Relaxed structures: Fm-3m Cu(100) on Fd-3m ZnAl2S4(100)

8 cells of Cu(100) on 1 of ZnAl2S4(100), with [010] along [011]; the film is strained by −1.1% and −1.1% in the plane and +1.5% along its normal. The learned potential PET-MAD placed the film on the substrate, for up to three pairs of terminations. DFT then relaxed up to 6 Å on each side of the interface, with the rest of the substrate held and the rest of the film rigid, and the same atoms of each slab alone.

The interface (16 Al, 56 Cu, 32 S and 8 Zn atoms), relaxed in r2SCAN+rVV10:
112
Lattice="7.0583 0 0 0 7.0583 0 0 0 46.08" pbc="T T F"
S 6.508 1.681 6.799
S 4.134 5.443 7.239
Al 5.408 0.062 7.676
Zn 6.99 2.797 8.654
S 1.976 0.064 9.493
Al 3.59 5.366 9.498
S 1.865 3.522 9.742
S 5.212 0.098 9.927
S 5.11 3.474 9.887
Al 3.441 1.74 10.089
Zn 0.277 0.055 11.03
S 3.499 5.2 12.104
S 3.484 1.966 12.344
Al 1.733 3.616 12.261
Al 5.269 3.596 12.266
S 0.013 1.943 12.367
S 7.054 5.215 12.35
Zn 3.529 0 13.522
S 1.635 3.529 14.678
S 5.423 3.529 14.678
Al 0 1.765 14.769
Al 0 5.294 14.769
S 1.635 0 14.861
S 5.423 0 14.861
Zn 3.529 3.529 16.017
S 0 1.635 17.173
S 0 5.423 17.173
Al 1.765 0 17.265
Al 5.294 0 17.265
S 3.529 1.635 17.357
S 3.529 5.423 17.357
Zn 0 3.529 18.513
S 1.894 0 19.669
S 5.164 0 19.669
Al 3.529 1.765 19.76
Al 3.529 5.294 19.76
S 1.894 3.529 19.852
S 5.164 3.529 19.852
Zn 0 0 21.008
S 3.533 1.902 22.171
S 3.527 5.197 22.188
S 7.051 1.933 22.26
Al 1.783 3.551 22.278
Al 5.259 3.569 22.274
S 0.004 5.159 22.335
Zn 3.708 0.039 23.544
Al 6.963 1.736 24.537
S 1.603 3.475 24.706
S 5.346 3.53 24.714
Al 6.999 5.237 24.734
S 1.638 7.045 24.762
S 5.523 7.047 24.933
Zn 3.396 3.932 26.309
Al 2.092 6.939 26.957
S 3.815 1.565 27.102
S 0.106 5.05 27.16
Cu 2.144 4.991 28.437
Cu 5.564 1.508 28.628
Cu 0.229 3.277 28.604
Cu 5.473 5.049 28.631
Cu 0.256 6.859 28.612
Cu 1.962 1.579 28.676
Cu 3.8 3.258 28.676
Cu 3.801 6.809 28.703
Cu 0.236 1.535 30.381
Cu 2.005 3.315 30.445
Cu 0.268 5.049 30.438
Cu 3.773 5.041 30.414
Cu 2.01 6.788 30.434
Cu 3.783 1.522 30.483
Cu 5.553 3.291 30.458
Cu 5.56 6.805 30.458
Cu 2.003 1.52 32.219
Cu 5.558 1.52 32.239
Cu 0.252 3.281 32.236
Cu 3.78 3.29 32.238
Cu 5.55 5.047 32.233
Cu 2.017 5.051 32.241
Cu 0.256 6.821 32.225
Cu 3.779 6.806 32.234
Cu 0.253 1.52 34.02
Cu 3.782 1.52 34.02
Cu 2.017 3.284 34.02
Cu 5.546 3.284 34.02
Cu 0.253 5.049 34.02
Cu 3.782 5.049 34.02
Cu 2.017 6.814 34.02
Cu 5.546 6.814 34.02
Cu 2.017 1.521 35.802
Cu 5.546 1.521 35.802
Cu 0.252 3.285 35.802
Cu 3.781 3.285 35.802
Cu 2.017 5.05 35.802
Cu 5.546 5.05 35.802
Cu 0.252 6.815 35.802
Cu 3.781 6.815 35.802
Cu 0.25 1.519 37.604
Cu 3.779 1.519 37.604
Cu 2.015 3.284 37.604
Cu 5.544 3.284 37.604
Cu 0.25 5.048 37.604
Cu 3.779 5.048 37.604
Cu 2.015 6.813 37.604
Cu 5.544 6.813 37.604
Cu 2.014 1.518 39.349
Cu 5.543 1.518 39.349
Cu 0.25 3.283 39.349
Cu 3.779 3.283 39.349
Cu 2.014 5.048 39.349
Cu 5.543 5.048 39.349
Cu 0.25 6.812 39.349
Cu 3.779 6.812 39.349

The slab of Fd-3m ZnAl2S4(100) alone (16 Al, 32 S and 8 Zn atoms), relaxed in r2SCAN+rVV10:
56
Lattice="7.0583 0 0 0 7.0583 0 0 0 34.56" pbc="T T F"
S 6.508 1.681 6.815
S 4.134 5.443 7.255
Al 5.408 0.062 7.693
Zn 6.99 2.797 8.67
S 1.976 0.064 9.509
Al 3.59 5.366 9.515
S 1.865 3.522 9.759
S 5.212 0.098 9.944
S 5.11 3.474 9.904
Al 3.441 1.74 10.106
Zn 0.277 0.055 11.046
S 3.499 5.2 12.12
Al 1.733 3.616 12.278
Al 5.269 3.596 12.283
S 0.013 1.943 12.384
S 3.484 1.966 12.361
S 7.054 5.215 12.367
Zn 3.529 0 13.538
S 1.635 3.529 14.694
S 5.423 3.529 14.694
Al 0 1.765 14.786
Al 0 5.294 14.786
S 1.635 0 14.878
S 5.423 0 14.878
Zn 3.529 3.529 16.034
S 0 1.635 17.19
S 0 5.423 17.19
Al 1.765 0 17.281
Al 5.294 0 17.281
S 3.529 1.635 17.373
S 3.529 5.423 17.373
Zn 0 3.529 18.529
S 1.894 0 19.685
S 5.164 0 19.685
Al 3.529 1.765 19.777
Al 3.529 5.294 19.777
S 1.894 3.529 19.869
S 5.164 3.529 19.869
Zn 0 0 21.025
S 3.543 1.945 22.186
S 7.021 1.959 22.22
S 3.526 5.211 22.208
Al 1.741 3.591 22.289
Al 5.271 3.613 22.289
S 7.035 5.199 22.447
Zn 3.798 0.058 23.515
Al 6.974 1.74 24.476
S 1.678 0.094 24.649
S 1.586 3.475 24.683
S 5.399 3.515 24.819
S 5.502 0.066 25.044
Al 0.049 5.361 25.07
Zn 3.463 2.771 25.912
Al 1.874 0.048 26.901
S 0.552 5.473 27.333
S 3.062 1.612 27.759

The strained slab of Fm-3m Cu(100) alone (56 Cu atoms), relaxed in r2SCAN+rVV10:
56
Lattice="7.0583 0 0 0 7.0583 0 0 0 24" pbc="T T F"
Cu 2.013 1.504 6.591
Cu 5.539 1.506 6.591
Cu 0.247 3.268 6.591
Cu 3.776 3.271 6.591
Cu 2.01 5.035 6.591
Cu 5.542 5.033 6.591
Cu 0.245 6.799 6.591
Cu 3.777 6.797 6.591
Cu 0.247 1.505 8.357
Cu 3.776 1.505 8.357
Cu 2.011 3.269 8.357
Cu 5.54 3.27 8.358
Cu 0.247 5.034 8.358
Cu 3.776 5.034 8.358
Cu 2.011 6.799 8.357
Cu 5.541 6.798 8.358
Cu 2.013 1.505 10.185
Cu 5.541 1.505 10.185
Cu 0.248 3.269 10.186
Cu 3.776 3.27 10.186
Cu 2.012 5.035 10.185
Cu 5.542 5.034 10.186
Cu 0.248 6.8 10.186
Cu 3.776 6.799 10.186
Cu 0.248 1.505 12.001
Cu 3.777 1.505 12.001
Cu 2.013 3.27 12.001
Cu 5.542 3.27 12.001
Cu 0.248 5.034 12.001
Cu 3.777 5.034 12.001
Cu 2.013 6.799 12.001
Cu 5.542 6.799 12.001
Cu 2.012 1.506 13.783
Cu 5.542 1.506 13.783
Cu 0.248 3.271 13.783
Cu 3.777 3.271 13.783
Cu 2.012 5.035 13.783
Cu 5.542 5.035 13.783
Cu 0.248 6.8 13.783
Cu 3.777 6.8 13.783
Cu 0.245 1.504 15.584
Cu 3.775 1.504 15.584
Cu 2.01 3.269 15.584
Cu 5.539 3.269 15.584
Cu 0.245 5.034 15.584
Cu 3.775 5.034 15.584
Cu 2.01 6.798 15.584
Cu 5.539 6.798 15.584
Cu 2.01 1.504 17.33
Cu 5.539 1.504 17.33
Cu 0.245 3.268 17.33
Cu 3.774 3.268 17.33
Cu 2.01 5.033 17.33
Cu 5.539 5.033 17.33
Cu 0.245 6.797 17.33
Cu 3.774 6.797 17.33
